Relaxed structures from a DFT study of these cases:
- Ga in place of one Ru atom 0.2 Å below the Ru/Si-terminated CsCl-type RuSi(110) surface
- Ga in place of one Ru atom 2.2 Å below the Ru/Si-terminated CsCl-type RuSi(110) surface
- Ga in place of one Ru atom 4.2 Å below the Ru/Si-terminated CsCl-type RuSi(110) surface

They can include metastable forms, forms that only their symmetry keeps from distorting, and reference structures, such as a clean host or a free molecule. Many lattices were held, and may come from another functional. Learned potentials proposed many of the starting structures, and made any amorphous part.

A slab (1 Ga, 35 Ru and 36 Si atoms), relaxed in rev-vdW-DF2 with the first 24 atoms held:
72
Lattice="8.7915 0 0 -2.9305 8.2887 0 0 0 23.9" pbc="T T F"
Ru 4.396 0 5.5
Si 1.954 0.691 5.5
Ru -0.488 1.381 5.5
Si 5.861 2.072 5.5
Ru 3.419 2.763 5.5
Si 0.977 3.454 5.5
Ru -1.465 4.144 5.5
Si 4.884 4.835 5.5
Ru 2.442 5.526 5.5
Si 0 6.216 5.5
Ru -2.442 6.907 5.5
Si 3.907 7.598 5.5
Si 0 0 7.572
Ru 6.349 0.691 7.572
Si 3.907 1.381 7.572
Ru 1.465 2.072 7.572
Si -0.977 2.763 7.572
Ru 5.373 3.454 7.572
Si 2.93 4.144 7.572
Ru 0.488 4.835 7.572
Si -1.954 5.526 7.572
Ru 4.396 6.216 7.572
Si 1.954 6.907 7.572
Ru -0.489 7.598 7.572
Ru 4.403 0.002 9.634
Si 1.958 0.681 9.64
Ru 8.296 1.377 9.633
Si 5.861 2.072 9.635
Ru 3.426 2.767 9.633
Si 0.973 3.463 9.639
Ru 7.32 4.143 9.634
Si 4.883 4.835 9.64
Ru 2.449 5.532 9.641
Si 0 6.217 9.629
Ru 6.343 6.902 9.641
Si 3.909 7.598 9.639
Si 0.006 0.006 11.724
Ru 6.349 0.692 11.72
Si 3.905 1.384 11.721
Ru 1.466 2.073 11.665
Si -0.973 2.76 11.721
Ru 5.374 3.453 11.72
Si 2.926 4.139 11.724
Ru 0.481 4.828 11.688
Si -1.936 5.535 11.736
Ru 4.396 6.217 11.737
Si 1.937 6.898 11.736
Ru -0.48 7.605 11.687
Si 1.96 0.691 13.735
Ru -0.42 1.409 13.744
Ru 3.354 2.733 13.744
Si 0.973 3.453 13.735
Si 5.862 2.073 13.824
Ru -1.455 4.151 13.768
Si 4.885 4.849 13.809
Ru 2.396 5.505 13.767
Ru -2.393 6.927 13.767
Si 3.908 7.585 13.809
Ru 1.456 8.281 13.768
Si 0.001 6.215 14.038
Ru 6.436 0.692 15.746
Ru 5.285 3.456 15.747
Ru 4.396 6.218 15.743
Ru 0.574 4.495 15.817
Ru -0.571 7.935 15.817
Si 4.108 1.337 15.941
Si 7.613 2.81 15.944
Si -1.934 5.534 15.909
Si 1.936 6.9 15.909
Si 2.998 4.28 15.991
Si 5.794 8.156 15.986
Ga 1.466 2.071 16.425

A slab (1 Ga, 35 Ru and 36 Si atoms), relaxed in rev-vdW-DF2 with the first 24 atoms held:
72
Lattice="8.7915 0 0 -2.9305 8.2887 0 0 0 23.9" pbc="T T F"
Ru 4.396 0 5.5
Si 1.954 0.691 5.5
Ru -0.488 1.381 5.5
Si 5.861 2.072 5.5
Ru 3.419 2.763 5.5
Si 0.977 3.454 5.5
Ru -1.465 4.144 5.5
Si 4.884 4.835 5.5
Ru 2.442 5.526 5.5
Si 0 6.216 5.5
Ru -2.442 6.907 5.5
Si 3.907 7.598 5.5
Si 0 0 7.572
Ru 6.349 0.691 7.572
Si 3.907 1.381 7.572
Ru 1.465 2.072 7.572
Si -0.977 2.763 7.572
Ru 5.373 3.454 7.572
Si 2.93 4.144 7.572
Ru 0.488 4.835 7.572
Si -1.954 5.526 7.572
Ru 4.396 6.216 7.572
Si 1.954 6.907 7.572
Ru -0.489 7.598 7.572
Ru 4.396 0 9.646
Si 1.956 0.69 9.636
Ru -0.478 1.379 9.637
Si 5.862 2.073 9.639
Ru 3.424 2.764 9.648
Si 0.978 3.456 9.638
Ru -1.465 4.144 9.644
Si 4.883 4.833 9.638
Ru 2.437 5.524 9.648
Si -0.001 6.216 9.639
Ru 6.339 6.91 9.637
Si 3.905 7.598 9.637
Ru 6.361 0.701 11.712
Si 3.916 1.379 11.722
Ru 1.48 2.081 11.728
Si -0.96 2.73 11.672
Ru 5.421 3.473 11.738
Si 2.93 4.144 11.717
Ru 0.44 4.816 11.738
Si 6.821 5.559 11.672
Ru 4.381 6.208 11.728
Si 1.945 6.909 11.722
Ru -0.501 7.588 11.712
Si 0 0 11.754
Ru 4.395 -0.001 13.735
Ru -0.488 1.421 13.74
Ru 6.349 6.869 13.74
Si 1.961 0.695 13.84
Si 5.845 1.982 13.833
Ru 3.487 2.782 13.755
Si 1.073 3.407 13.835
Si 4.787 4.881 13.835
Ru 2.373 5.506 13.756
Si 0.015 6.306 13.833
Si 3.9 7.594 13.84
Ga 7.325 4.143 13.914
Ru 5.568 3.509 15.714
Ru 0.291 4.779 15.713
Ru 6.352 0.675 15.782
Ru 1.514 2.094 15.778
Ru 4.347 6.196 15.778
Ru -0.492 7.614 15.782
Si 2.931 4.145 15.934
Si 0 0 16.007
Si 3.957 1.448 15.959
Si 1.903 6.842 15.958
Si -0.876 2.503 16.246
Si 6.736 5.785 16.245

A slab (1 Ga, 35 Ru and 36 Si atoms), relaxed in rev-vdW-DF2 with the first 24 atoms held:
72
Lattice="8.7915 0 0 -2.9305 8.2887 0 0 0 23.9" pbc="T T F"
Ru 4.396 0 5.5
Si 1.954 0.691 5.5
Ru -0.488 1.381 5.5
Si 5.861 2.072 5.5
Ru 3.419 2.763 5.5
Si 0.977 3.454 5.5
Ru -1.465 4.144 5.5
Si 4.884 4.835 5.5
Ru 2.442 5.526 5.5
Si 0 6.216 5.5
Ru -2.442 6.907 5.5
Si 3.907 7.598 5.5
Si 0 0 7.572
Ru 6.349 0.691 7.572
Si 3.907 1.381 7.572
Ru 1.465 2.072 7.572
Si -0.977 2.763 7.572
Ru 5.373 3.454 7.572
Si 2.93 4.144 7.572
Ru 0.488 4.835 7.572
Si -1.954 5.526 7.572
Ru 4.396 6.216 7.572
Si 1.954 6.907 7.572
Ru -0.489 7.598 7.572
Si 1.936 0.732 9.59
Ru 8.3 1.378 9.65
Si 5.858 2.071 9.638
Ru 3.418 2.76 9.649
Ru -1.465 4.148 9.649
Si 4.887 4.837 9.638
Si 0.017 6.176 9.59
Si 3.907 7.598 9.632
Si 0.977 3.454 9.665
Ru 2.445 5.53 9.65
Ru -2.411 6.918 9.666
Ru 1.432 8.278 9.665
Si 8.701 0.033 11.738
Ru 6.318 0.689 11.716
Si 3.933 1.454 11.739
Ru 1.468 2.042 11.707
Si -0.973 2.766 11.748
Ru 5.372 3.454 11.721
Si 2.925 4.142 11.748
Ru 0.484 4.867 11.707
Si 6.811 5.454 11.739
Ru 4.425 6.219 11.717
Si 2.043 6.875 11.738
Ga -0.488 7.598 11.792
Ru -2.362 6.936 13.695
Ru 1.386 8.262 13.695
Ru -0.487 1.379 13.757
Ru 3.399 2.755 13.76
Ru -1.447 4.153 13.76
Ru 2.439 5.528 13.758
Si 5.848 2.066 13.865
Si 0.976 3.454 13.899
Si 4.896 4.843 13.865
Si 3.907 7.599 13.864
Si 1.925 0.761 13.983
Si 0.029 6.147 13.983
Ru 6.314 0.681 15.777
Ru 5.372 3.454 15.788
Ru 4.431 6.228 15.777
Ru -0.488 7.599 15.831
Ru 1.442 2.094 15.861
Ru 0.509 4.815 15.86
Si 8.775 0.021 16.006
Si 3.893 1.402 16.01
Si 7.789 2.754 16.029
Si 2.954 4.155 16.029
Si -1.941 5.507 16.009
Si 1.97 6.887 16.006
